Relaxed structures from a DFT study of the reaction O-HfI3* + H2O → O-HfI2(OH)* + HI (co-reactant's ligand exchange; following O-H* + HfI4 → O-HfI3* + HI; the grafted Hf is bonded to one O and one OH of the surface) on α-cristobalite SiO2(101) with 4.9 single silanols per nm²

They can include metastable forms and reference structures, such as a clean host or a free molecule. Learned potentials proposed many of the starting structures, and made any amorphous part.

A slab (H17HfI3O65Si32), relaxed in r2SCAN+rVV10 with the first 40 atoms held:
118
Lattice="12.8567 0 0 -2.0524 12.6918 0 0 0 27.5" pbc="T T F"
H 7.08 2.814 6
H 3.353 5.987 6
H -0.375 9.16 6
H 8.755 12.333 6
H 1.73 0.184 6.474
H 10.859 3.357 6.474
H 7.132 6.53 6.474
H 3.405 9.703 6.474
O 5.86 1.102 7.332
O 2.133 4.275 7.332
O 11.262 7.448 7.332
O 7.535 10.621 7.332
Si 6.589 2.542 7.355
Si 2.862 5.715 7.355
Si -0.866 8.888 7.355
Si 8.264 12.061 7.355
Si 2.254 0.294 7.843
O 9.266 0.518 7.774
Si 11.383 3.467 7.843
O 5.539 3.691 7.774
Si 7.656 6.64 7.843
O 1.812 6.864 7.774
Si 3.929 9.813 7.843
O 10.942 10.037 7.774
O 0 2.816 7.898
O 9.129 5.989 7.898
O 5.402 9.162 7.898
O 1.675 12.335 7.898
Si 5.232 0.017 8.345
O 2.383 1.84 8.29
Si 1.505 3.19 8.345
O 11.512 5.013 8.29
Si 10.634 6.363 8.345
O 7.785 8.186 8.29
Si 6.907 9.536 8.345
O 4.058 11.358 8.29
O 7.806 2.577 8.414
O 4.078 5.75 8.414
O 0.351 8.923 8.414
O 9.48 12.096 8.414
Si 9.104 1.718 8.85
Si 5.379 4.894 8.844
Si 1.651 8.064 8.85
Si 10.774 11.238 8.845
O 10.41 2.671 8.865
O 6.682 5.847 8.864
O 2.95 9.023 8.864
O -0.775 12.19 8.867
O 5.257 0.647 9.838
O 1.524 3.79 9.848
O 10.67 6.999 9.829
O 6.952 10.178 9.819
O 8.9 1.14 10.342
O 5.189 4.31 10.334
O 1.476 7.468 10.341
O 10.529 10.658 10.328
Si 4.674 0.391 11.32
Si 0.937 3.534 11.326
O 9.364 5.267 11.282
Si 10.072 6.72 11.3
O 5.542 8.507 11.259
Si 6.345 9.912 11.286
O 1.829 11.673 11.295
O 0.172 2.108 11.359
O 5.329 11.111 11.646
O 3.663 1.587 11.727
O -0.095 4.713 11.711
O 9.017 7.874 11.684
Si 5.788 4.519 11.822
Si 2.034 7.658 11.85
Si -1.74 10.773 11.826
Si 9.461 1.297 11.851
O -0.26 10.126 11.855
O 10.928 0.627 11.969
O 7.241 3.837 11.955
O 3.504 7.022 12.024
O 5.924 6.076 12.204
O 2.151 9.225 12.231
O 9.63 2.849 12.271
Si 1.234 10.549 12.289
O -1.592 12.322 12.287
O 5.856 0.396 12.422
Si 12.447 0.984 12.368
O 2.132 3.568 12.417
Si 8.76 4.213 12.354
O 11.27 6.748 12.39
Si 5.04 7.419 12.35
O 7.534 9.91 12.373
O 8.444 0.542 12.849
Si 3.494 2.793 12.789
O 4.769 3.769 12.829
Si -0.267 5.907 12.789
O 1.013 6.888 12.838
Si 8.827 9.038 12.805
O 10.142 9.979 12.827
Si 5.126 12.225 12.798
O 1.224 11.148 13.793
O 12.611 1.476 13.922
O 8.762 4.824 13.852
O 5.302 7.959 13.856
H 12.298 2.352 14.169
O -0.491 5.197 14.24
H 9.574 5.181 14.222
H 4.826 8.731 14.186
O 4.938 11.418 14.185
O 3.308 2.235 14.32
O 8.635 8.428 14.286
H 7.753 8.107 14.503
H 4.108 2.152 14.857
H 2.341 1.136 15.017
H -0.2 5.679 15.018
H 4.56 11.851 14.961
H 0.95 0.418 15.114
O 1.864 0.373 15.445
Hf 0.967 11.203 15.666
I 2.448 8.946 16.236
I -1.452 10.157 16.351
I 4.897 0.269 16.788

A slab (H16HfI2O65Si32), relaxed in r2SCAN+rVV10 with the first 40 atoms held:
116
Lattice="12.8567 0 0 -2.0524 12.6918 0 0 0 27.5" pbc="T T F"
H 7.08 2.814 6
H 3.353 5.987 6
H -0.375 9.16 6
H 8.755 12.333 6
H 1.73 0.184 6.474
H 10.859 3.357 6.474
H 7.132 6.53 6.474
H 3.405 9.703 6.474
O 5.86 1.102 7.332
O 2.133 4.275 7.332
O 11.262 7.448 7.332
O 7.535 10.621 7.332
Si 6.589 2.542 7.355
Si 2.862 5.715 7.355
Si -0.866 8.888 7.355
Si 8.264 12.061 7.355
Si 2.254 0.295 7.843
O 9.267 0.518 7.773
Si 11.383 3.467 7.843
O 5.539 3.691 7.773
Si 7.656 6.64 7.843
O 1.812 6.864 7.773
Si 3.929 9.813 7.843
O 10.941 10.037 7.773
O 0 2.816 7.898
O 9.129 5.989 7.898
O 5.402 9.162 7.898
O 1.675 12.335 7.898
Si 5.232 0.017 8.345
O 2.383 1.84 8.29
Si 1.505 3.19 8.345
O 11.512 5.013 8.29
Si 10.634 6.363 8.345
O 7.785 8.186 8.29
Si 6.907 9.536 8.345
O 4.058 11.358 8.29
O 7.806 2.577 8.414
O 4.078 5.75 8.414
O 0.351 8.923 8.414
O 9.481 12.096 8.414
Si 1.646 8.063 8.846
Si 9.105 1.718 8.856
O 10.407 2.673 8.865
Si 5.377 4.895 8.857
O 6.683 5.845 8.863
O 2.951 9.018 8.866
Si 10.782 11.239 8.851
O -0.774 12.196 8.862
O 5.235 0.653 9.834
O 1.529 3.838 9.817
O 10.632 6.995 9.83
O 6.974 10.168 9.823
O 1.416 7.463 10.326
O 8.912 1.143 10.358
O 5.177 4.361 10.369
O 10.614 10.664 10.35
O 0.062 2.169 11.216
O 5.518 8.459 11.183
O 1.724 11.692 11.249
Si 4.573 0.409 11.284
Si 0.849 3.585 11.251
O 9.236 5.322 11.293
Si 9.994 6.755 11.292
Si 6.305 9.872 11.252
O -0.168 4.789 11.587
O 8.973 7.956 11.646
O 5.26 11.076 11.555
O 3.595 1.624 11.679
Si 1.921 7.658 11.848
Si 9.398 1.333 11.894
Si 5.66 4.559 11.906
Si 11.084 10.885 11.885
O 3.398 7.038 12.032
O 10.876 0.738 12.126
O 7.125 3.927 12.113
O 2.061 9.226 12.21
O -0.311 10.251 12.153
O -1.638 12.454 12.245
O 9.473 2.887 12.305
O 5.773 6.114 12.339
Si 4.918 7.484 12.337
O 5.762 0.36 12.393
Si 12.423 1.129 12.364
O 2.008 3.599 12.373
Si 8.667 4.285 12.41
O 11.179 6.79 12.391
O 7.422 9.898 12.415
Si 1.243 10.61 12.361
Si 5.042 12.205 12.678
O 8.362 0.487 12.828
Si 3.338 2.783 12.792
Si -0.382 5.899 12.752
O 0.905 6.883 12.835
Si 8.785 9.092 12.798
O 10.014 10.138 12.825
O 4.612 3.773 12.855
O 5.107 8.32 13.716
O -0.216 1.827 13.82
O 1.621 11.229 13.812
O 8.81 4.943 13.885
H 5.137 10.463 14.108
O 4.703 11.337 14.077
H 0.663 1.738 14.212
O 2.958 2.16 14.237
H 9.701 5.062 14.236
O -0.714 5.169 14.164
H -0.4 4.266 14.287
O 8.695 8.453 14.275
H 8.141 7.679 14.405
H 4.433 8.435 14.411
H 3.666 1.88 14.838
Hf 2.768 11.251 15.349
O 3.601 9.487 15.627
I 5.725 1.068 16.149
H 3.303 8.933 16.355
I 0.91 10.903 17.31

A slab (H16HfI2O65Si32), relaxed in r2SCAN+rVV10 with the first 40 atoms held:
116
Lattice="12.8567 0 0 -2.0524 12.6918 0 0 0 27.5" pbc="T T F"
H 7.08 2.814 6
H 3.353 5.987 6
H -0.375 9.16 6
H 8.755 12.333 6
H 1.73 0.184 6.474
H 10.859 3.357 6.474
H 7.132 6.53 6.474
H 3.405 9.703 6.474
O 5.86 1.102 7.332
O 2.133 4.275 7.332
O 11.262 7.448 7.332
O 7.535 10.621 7.332
Si 6.589 2.542 7.355
Si 2.862 5.715 7.355
Si -0.866 8.888 7.355
Si 8.264 12.061 7.355
Si 2.254 0.295 7.843
O 9.267 0.518 7.773
Si 11.383 3.467 7.843
O 5.539 3.691 7.773
Si 7.656 6.64 7.843
O 1.812 6.864 7.773
Si 3.929 9.813 7.843
O 10.941 10.037 7.773
O 0 2.816 7.898
O 9.129 5.989 7.898
O 5.402 9.162 7.898
O 1.675 12.335 7.898
Si 5.232 0.017 8.345
O 2.383 1.84 8.29
Si 1.505 3.19 8.345
O 11.512 5.013 8.29
Si 10.634 6.363 8.345
O 7.785 8.186 8.29
Si 6.907 9.536 8.345
O 4.058 11.358 8.29
O 7.806 2.577 8.414
O 4.078 5.75 8.414
O 0.351 8.923 8.414
O 9.481 12.096 8.414
Si 1.651 8.062 8.85
Si 9.107 1.721 8.852
O 10.407 2.677 8.864
Si 5.378 4.891 8.85
O 6.678 5.851 8.863
O 2.951 9.023 8.863
Si 10.782 11.237 8.856
O -0.775 12.195 8.862
O 5.22 0.675 9.821
O 1.514 3.843 9.816
O 10.649 7.017 9.819
O 6.917 10.173 9.827
O 5.198 4.301 10.342
O 1.479 7.449 10.334
O 8.928 1.153 10.356
O 10.605 10.664 10.357
O 9.168 5.391 11.241
Si 4.538 0.479 11.269
O 0.058 2.204 11.256
Si 0.836 3.625 11.259
Si 9.967 6.799 11.259
O 5.419 8.589 11.302
Si 6.244 9.981 11.274
O 1.692 11.76 11.262
O 3.553 1.703 11.627
O -0.183 4.838 11.576
O 8.959 8.022 11.578
O 5.254 11.221 11.582
Si 9.411 1.398 11.885
Si 5.674 4.549 11.871
Si 1.928 7.7 11.87
Si 11.072 10.889 11.896
O 7.138 3.936 12.144
O 10.869 0.776 12.158
O 9.527 2.967 12.231
O 5.803 6.13 12.176
O 3.396 7.098 12.181
O 2.054 9.279 12.16
O -0.318 10.276 12.169
O -1.669 12.46 12.246
O 5.726 0.497 12.375
Si 12.421 1.15 12.393
O 1.997 3.674 12.38
Si 8.682 4.334 12.378
O 11.123 6.819 12.391
Si 4.945 7.476 12.384
O 7.403 10.001 12.402
Si 1.238 10.657 12.366
Si -0.411 5.951 12.736
Si 8.729 9.13 12.74
Si 5.008 12.362 12.7
O 8.339 0.636 12.839
Si 3.324 2.836 12.775
O 4.609 3.818 12.84
O 0.862 6.948 12.824
O 10.003 10.118 12.839
O 8.912 5.003 13.842
O 1.629 11.245 13.815
O -0.202 1.814 13.858
O 5.209 8.057 13.893
O -0.765 5.229 14.15
O 8.347 8.396 14.144
O 4.651 11.616 14.133
H 0.686 1.738 14.233
O 2.953 2.187 14.207
H 9.81 4.945 14.196
H 6.137 8.054 14.176
H -0.313 4.408 14.372
H 8.806 7.582 14.374
H 5.271 10.959 14.47
H 3.645 1.877 14.814
H 4.131 8.924 15.193
Hf 2.639 11.192 15.459
O 3.708 9.643 15.686
I 5.421 0.997 16.459
I 0.58 10.638 17.147

A slab (H16HfI2O65Si32), relaxed in r2SCAN+rVV10 with the first 40 atoms held:
116
Lattice="12.8567 0 0 -2.0524 12.6918 0 0 0 27.5" pbc="T T F"
H 7.08 2.814 6
H 3.353 5.987 6
H -0.375 9.16 6
H 8.755 12.333 6
H 1.73 0.184 6.474
H 10.859 3.357 6.474
H 7.132 6.53 6.474
H 3.405 9.703 6.474
O 5.86 1.102 7.332
O 2.133 4.275 7.332
O 11.262 7.448 7.332
O 7.535 10.621 7.332
Si 6.589 2.542 7.355
Si 2.862 5.715 7.355
Si -0.866 8.888 7.355
Si 8.264 12.061 7.355
Si 2.254 0.294 7.843
O 9.266 0.518 7.774
Si 11.383 3.467 7.843
O 5.539 3.691 7.774
Si 7.656 6.64 7.843
O 1.812 6.864 7.774
Si 3.929 9.813 7.843
O 10.942 10.037 7.774
O 0 2.816 7.898
O 9.129 5.989 7.898
O 5.402 9.162 7.898
O 1.675 12.335 7.898
Si 5.232 0.017 8.345
O 2.383 1.84 8.29
Si 1.505 3.19 8.345
O 11.512 5.013 8.29
Si 10.634 6.363 8.345
O 7.785 8.186 8.29
Si 6.907 9.536 8.345
O 4.058 11.358 8.29
O 7.806 2.577 8.414
O 4.078 5.75 8.414
O 0.351 8.923 8.414
O 9.48 12.096 8.414
Si 1.646 8.062 8.845
Si 9.106 1.719 8.853
O 10.407 2.674 8.865
Si 5.377 4.893 8.853
O 6.68 5.847 8.864
O 2.951 9.017 8.866
Si 10.783 11.238 8.852
O -0.775 12.198 8.862
O 5.237 0.672 9.823
O 1.529 3.835 9.819
O 10.64 7.002 9.826
O 6.939 10.173 9.83
O 1.421 7.446 10.319
O 8.922 1.139 10.355
O 5.184 4.333 10.356
O 10.627 10.658 10.35
O 0.084 2.175 11.246
O 5.531 8.476 11.235
O 1.774 11.688 11.247
Si 4.584 0.425 11.274
Si 0.869 3.591 11.266
O 9.247 5.338 11.293
Si 10.012 6.767 11.292
Si 6.316 9.89 11.286
O -0.15 4.794 11.605
O 8.992 7.967 11.647
O 3.581 1.618 11.674
O 5.272 11.079 11.652
Si 1.949 7.643 11.832
Si 9.433 1.343 11.88
Si 5.687 4.523 11.884
Si -1.732 10.877 11.878
O 3.421 7 12.001
O 10.901 0.725 12.11
O 7.157 3.893 12.084
O -0.265 10.247 12.129
O 2.106 9.212 12.171
O -1.605 12.446 12.233
O 9.529 2.901 12.272
O 5.804 6.08 12.303
Si 4.937 7.442 12.331
Si 1.293 10.594 12.347
O 5.788 0.426 12.366
Si 12.447 1.114 12.374
O 2.037 3.618 12.379
Si 8.693 4.28 12.392
O 11.199 6.802 12.387
O 7.466 9.921 12.415
Si 5.05 12.266 12.711
O 8.383 0.54 12.837
Si 3.352 2.778 12.796
O 4.653 3.741 12.846
Si -0.362 5.916 12.758
O 0.933 6.889 12.835
Si 8.82 9.104 12.8
O 10.065 10.128 12.831
O 5.105 8.237 13.74
O -0.21 1.774 13.845
O 1.671 11.184 13.803
O 8.81 4.909 13.882
O 3.006 2.169 14.249
H 9.697 5.055 14.234
O -0.713 5.213 14.179
O 4.671 11.585 14.191
H 0.647 1.642 14.271
O 8.72 8.467 14.278
H -0.303 4.367 14.383
H 8.119 7.731 14.416
H 5.159 10.783 14.435
H 4.625 7.984 14.535
H 3.737 1.802 14.782
H 5.954 1.392 15.34
O 5.145 0.88 15.4
Hf 2.607 11.693 15.396
I 3.878 9.652 16.776
I 0.441 11.95 17.02

A slab (H16HfI2O65Si32), relaxed in r2SCAN+rVV10 with the first 40 atoms held:
116
Lattice="12.8567 0 0 -2.0524 12.6918 0 0 0 27.5" pbc="T T F"
H 7.08 2.814 6
H 3.353 5.987 6
H -0.375 9.16 6
H 8.755 12.333 6
H 1.73 0.184 6.474
H 10.859 3.357 6.474
H 7.132 6.53 6.474
H 3.405 9.703 6.474
O 5.86 1.102 7.332
O 2.133 4.275 7.332
O 11.262 7.448 7.332
O 7.535 10.621 7.332
Si 6.589 2.542 7.355
Si 2.862 5.715 7.355
Si -0.866 8.888 7.355
Si 8.264 12.061 7.355
Si 2.254 0.295 7.843
O 9.267 0.518 7.773
Si 11.383 3.467 7.843
O 5.539 3.691 7.773
Si 7.656 6.64 7.843
O 1.812 6.864 7.773
Si 3.929 9.813 7.843
O 10.941 10.037 7.773
O 0 2.816 7.898
O 9.129 5.989 7.898
O 5.402 9.162 7.898
O 1.675 12.335 7.898
Si 5.232 0.017 8.345
O 2.383 1.84 8.29
Si 1.505 3.19 8.345
O 11.512 5.013 8.29
Si 10.634 6.363 8.345
O 7.785 8.186 8.29
Si 6.907 9.536 8.345
O 4.058 11.358 8.29
O 7.806 2.577 8.414
O 4.078 5.75 8.414
O 0.351 8.923 8.414
O 9.481 12.096 8.414
Si 1.646 8.062 8.846
Si 9.105 1.719 8.856
O 10.407 2.673 8.865
Si 5.377 4.895 8.858
O 6.683 5.845 8.863
O 2.951 9.017 8.866
Si 10.782 11.239 8.852
O -0.774 12.196 8.861
O 5.233 0.652 9.834
O 1.529 3.837 9.817
O 10.634 6.995 9.83
O 6.979 10.165 9.824
O 1.412 7.463 10.326
O 8.91 1.146 10.359
O 5.177 4.366 10.372
O 10.614 10.666 10.351
O 0.065 2.161 11.212
O 5.519 8.455 11.18
O 1.725 11.685 11.247
Si 4.573 0.403 11.284
Si 0.85 3.578 11.251
O 9.241 5.314 11.288
Si 9.996 6.749 11.29
Si 6.308 9.867 11.252
O 5.263 11.071 11.55
O -0.172 4.78 11.588
O 8.971 7.947 11.644
O 3.596 1.617 11.685
Si 1.916 7.653 11.848
Si 9.394 1.33 11.897
Si 5.658 4.561 11.91
Si 11.081 10.882 11.888
O 3.395 7.035 12.027
O 10.874 0.738 12.123
O 7.124 3.933 12.115
O 2.055 9.22 12.216
O -0.313 10.251 12.155
O 9.467 2.883 12.315
Si 4.912 7.486 12.335
O -1.644 12.45 12.255
O 5.763 0.352 12.392
Si 12.42 1.128 12.363
O 2.008 3.592 12.373
Si 8.668 4.285 12.411
O 5.766 6.115 12.352
O 11.18 6.786 12.39
O 7.421 9.888 12.418
Si 1.241 10.608 12.362
Si 5.042 12.195 12.678
O 8.361 0.479 12.829
Si 3.338 2.779 12.795
Si -0.384 5.891 12.751
O 0.904 6.873 12.836
Si 8.786 9.081 12.797
O 10.012 10.129 12.824
O 4.611 3.77 12.855
O 5.085 8.341 13.706
O -0.222 1.834 13.816
O 1.618 11.23 13.811
O 8.816 4.953 13.881
H 5.11 10.427 14.071
O 4.702 11.315 14.069
H 0.653 1.74 14.215
O 2.958 2.161 14.242
H 9.709 5.058 14.234
O -0.717 5.159 14.162
H -0.412 4.252 14.279
O 8.697 8.436 14.271
H 8.186 7.632 14.389
H 4.417 8.422 14.412
H 3.668 1.879 14.84
Hf 2.772 11.259 15.344
O 3.573 9.483 15.636
I 5.761 1.077 16.113
H 3.26 8.933 16.36
I 0.913 10.974 17.314
